Relaxed structures: Cmcm ScGe(010) on Fddd TiSi2(111)

6 cells of ScGe(010) on 4 of TiSi2(111), with [001] along [2-1-1]; the film is strained by +1.7% and −2.1% in the plane and +0.3% along its normal. The learned potential PET-MAD placed the film on the substrate, for up to three pairs of terminations. DFT then relaxed up to 6 Å on each side of the interface, with the rest of the substrate held and the rest of the film rigid, and the same atoms of each slab alone.

The interface (36 Ge, 36 Sc, 64 Si and 32 Ti atoms), relaxed in r2SCAN+rVV10:
168
Lattice="5.956 4.729 0 -7.1139 9.4581 0 0 0 43.2" pbc="T T F"
Si -1.162 3.969 7.441
Si 3.594 3.969 7.441
Si -4.719 8.698 7.441
Si 0.037 8.698 7.441
Si 0.135 2.034 8.019
Si -3.422 6.763 8.019
Si 1.334 6.763 8.019
Si -2.223 11.492 8.019
Ti 1.261 4.309 8.364
Ti -2.296 9.039 8.364
Ti 2.461 9.038 8.364
Ti -1.096 13.767 8.364
Ti -1.121 6.267 9.164
Ti 3.636 6.267 9.164
Ti -4.678 10.996 9.164
Ti 0.079 10.996 9.164
Si -1.075 3.755 9.775
Si 3.681 3.755 9.775
Si -4.632 8.484 9.775
Si 0.124 8.484 9.775
Si 0.089 0.939 10.505
Si -3.468 5.668 10.505
Si 1.288 5.668 10.505
Si -2.269 10.397 10.505
Si 1.218 3.168 10.777
Si -2.339 7.897 10.777
Si 2.418 7.897 10.777
Si -1.139 12.626 10.777
Si -1.183 5.144 11.752
Si 3.574 5.143 11.752
Si -4.74 9.873 11.752
Si 0.017 9.872 11.752
Ti -1.125 2.582 12.062
Ti -4.682 7.311 12.062
Ti 0.074 7.311 12.062
Ti -3.483 12.04 12.062
Ti 1.241 4.511 12.968
Ti -2.316 9.24 12.968
Ti 2.441 9.24 12.968
Ti -1.116 13.969 12.968
Si 1.262 1.989 13.292
Si -2.295 6.718 13.292
Si 2.461 6.718 13.292
Si -1.096 11.447 13.292
Si -1.116 3.903 14.221
Si 3.64 3.903 14.221
Si -4.673 8.632 14.221
Si 0.083 8.632 14.221
Si 0.021 6.131 14.502
Si 4.777 6.131 14.502
Si -3.536 10.86 14.502
Si 1.22 10.86 14.502
Si 1.2 3.315 15.431
Si -2.357 8.044 15.431
Si 2.399 8.044 15.431
Si -1.158 12.773 15.431
Ti -2.337 5.522 15.755
Ti 2.42 5.522 15.755
Ti -5.894 10.251 15.755
Ti -1.137 10.251 15.755
Ti -1.169 2.72 16.675
Ti -4.729 7.44 16.695
Ti 0.021 7.444 16.691
Ti -3.521 12.171 16.675
Si 0.068 4.912 16.973
Si 4.817 4.918 16.991
Si -3.494 9.619 16.972
Si 1.268 9.615 16.953
Si 1.224 2.146 17.938
Si 2.423 6.872 17.939
Si -2.321 6.875 17.958
Si -1.112 11.605 17.981
Si -2.373 4.346 18.244
Si 2.377 4.335 18.208
Si -5.956 9.065 18.244
Si -1.18 9.07 18.269
Si 1.202 10.92 18.941
Si -3.621 10.983 18.931
Si -0.015 6.254 19.02
Si 4.731 6.278 19.044
Ti 0.022 3.76 19.549
Ti 1.235 8.436 19.633
Ti -3.571 8.461 19.611
Ti -2.382 13.202 19.604
Ti 1.175 0.995 20.324
Ti 2.399 5.619 20.307
Ti -2.238 5.612 20.413
Ti -1.064 10.465 20.406
Si 3.623 7.827 20.755
Si -1.241 7.999 20.764
Si -6.045 8.085 20.955
Si 2.257 3.211 21.097
Si -3.437 10.684 21.234
Si -4.573 6.137 21.267
Si 4.843 5.777 21.473
Si 0.204 6.245 21.476
Sc -0.312 3.736 22.795
Sc -2.183 12.519 22.966
Sc -2.697 6.998 23.119
Sc 0.197 9.166 23.108
Sc 2.567 6.244 23.168
Sc -5.196 10.03 23.179
Ge -3.016 4.242 23.261
Ge -2.466 9.719 23.466
Ge -5.438 7.297 23.631
Ge 2.263 3.39 23.741
Ge -0.744 1.001 23.865
Ge -0.078 6.498 23.918
Ge -1.652 5.271 25.424
Ge -3.97 8.482 25.448
Ge -1.009 10.842 25.391
Ge 0.81 2.187 25.516
Ge 3.721 4.54 25.52
Ge 1.425 7.718 25.488
Sc -1.892 2.581 25.935
Sc -4.288 5.734 25.898
Sc -3.646 11.218 25.916
Sc 1.042 4.939 25.969
Sc -1.294 8.087 25.951
Sc -6.644 8.844 25.952
Sc 0.75 2.16 28.205
Sc 3.728 4.525 28.205
Sc -1.621 5.313 28.205
Sc 1.357 7.678 28.205
Sc -3.992 8.466 28.205
Sc -1.014 10.83 28.205
Ge 1.053 4.92 28.691
Ge 4.031 7.284 28.691
Ge -1.318 8.072 28.691
Ge 1.66 10.437 28.691
Ge -3.689 11.225 28.691
Ge -0.712 13.589 28.691
Ge -0.436 3.734 30.494
Ge 2.542 6.099 30.494
Ge -2.807 6.887 30.494
Ge 0.171 9.251 30.494
Ge -5.179 10.04 30.494
Ge -2.201 12.404 30.494
Sc 2.239 3.34 30.979
Sc 5.217 5.704 30.979
Sc -0.133 6.492 30.979
Sc 2.845 8.857 30.979
Sc -2.504 9.645 30.979
Sc 0.474 12.01 30.979
Sc -0.441 3.732 33.241
Sc 2.537 6.097 33.241
Sc -2.812 6.885 33.241
Sc 0.166 9.25 33.241
Sc -5.184 10.038 33.241
Sc -2.206 12.402 33.241
Ge 2.232 3.341 33.718
Ge 5.21 5.706 33.718
Ge -0.139 6.494 33.718
Ge 2.839 8.858 33.718
Ge -2.51 9.646 33.718
Ge 0.468 12.011 33.718
Ge 0.741 2.155 35.621
Ge 3.719 4.52 35.621
Ge -1.63 5.308 35.621
Ge 1.348 7.673 35.621
Ge -4.001 8.461 35.621
Ge -1.023 10.825 35.621
Sc 1.045 4.915 35.863
Sc 4.023 7.279 35.863
Sc -1.326 8.068 35.863
Sc 1.652 10.432 35.863
Sc -3.697 11.22 35.863
Sc -0.719 13.585 35.863

The strained slab of Cmcm ScGe(010) alone (36 Ge and 36 Sc atoms), relaxed in r2SCAN+rVV10:
72
Lattice="5.956 4.729 0 -7.1139 9.4581 0 0 0 25.6" pbc="T T F"
Sc -0.423 3.72 6.517
Sc 2.555 6.084 6.517
Sc -2.794 6.872 6.517
Sc 0.184 9.237 6.517
Sc -5.166 10.025 6.517
Sc -2.188 12.39 6.517
Ge 2.251 3.326 6.74
Ge 5.229 5.69 6.74
Ge -0.12 6.478 6.74
Ge 2.858 8.843 6.74
Ge -2.491 9.631 6.74
Ge 0.487 11.995 6.74
Ge 0.763 2.143 8.687
Ge 3.741 4.507 8.687
Ge -1.609 5.295 8.687
Ge 1.369 7.66 8.687
Ge -3.98 8.448 8.687
Ge -1.002 10.813 8.687
Sc 1.066 4.901 9.145
Sc 4.044 7.266 9.145
Sc -1.305 8.054 9.145
Sc 1.673 10.418 9.145
Sc -3.676 11.207 9.145
Sc -0.699 13.571 9.145
Sc 0.763 2.142 11.416
Sc 3.741 4.506 11.416
Sc -1.608 5.295 11.416
Sc 1.37 7.659 11.416
Sc -3.979 8.447 11.416
Sc -1.001 10.812 11.416
Ge 1.066 4.901 11.902
Ge 4.044 7.266 11.902
Ge -1.305 8.054 11.902
Ge 1.673 10.418 11.902
Ge -3.677 11.207 11.902
Ge -0.699 13.571 11.902
Ge -0.423 3.716 13.706
Ge 2.555 6.08 13.706
Ge -2.794 6.869 13.706
Ge 0.184 9.233 13.706
Ge -5.166 10.021 13.706
Ge -2.188 12.386 13.706
Sc 2.251 3.321 14.19
Sc 5.229 5.686 14.19
Sc -0.12 6.474 14.19
Sc 2.858 8.839 14.19
Sc -2.491 9.627 14.19
Sc 0.487 11.991 14.19
Sc -0.428 3.714 16.453
Sc 2.55 6.079 16.453
Sc -2.8 6.867 16.453
Sc 0.179 9.231 16.453
Sc -5.171 10.02 16.453
Sc -2.193 12.384 16.453
Ge 2.245 3.323 16.93
Ge 5.223 5.687 16.93
Ge -0.126 6.475 16.93
Ge 2.852 8.84 16.93
Ge -2.497 9.628 16.93
Ge 0.48 11.993 16.93
Ge 0.754 2.137 18.832
Ge 3.732 4.501 18.832
Ge -1.617 5.29 18.832
Ge 1.361 7.654 18.832
Ge -3.989 8.442 18.832
Ge -1.01 10.807 18.832
Sc 1.058 4.896 19.075
Sc 4.036 7.261 19.075
Sc -1.313 8.049 19.075
Sc 1.665 10.414 19.075
Sc -3.684 11.202 19.075
Sc -0.706 13.566 19.075
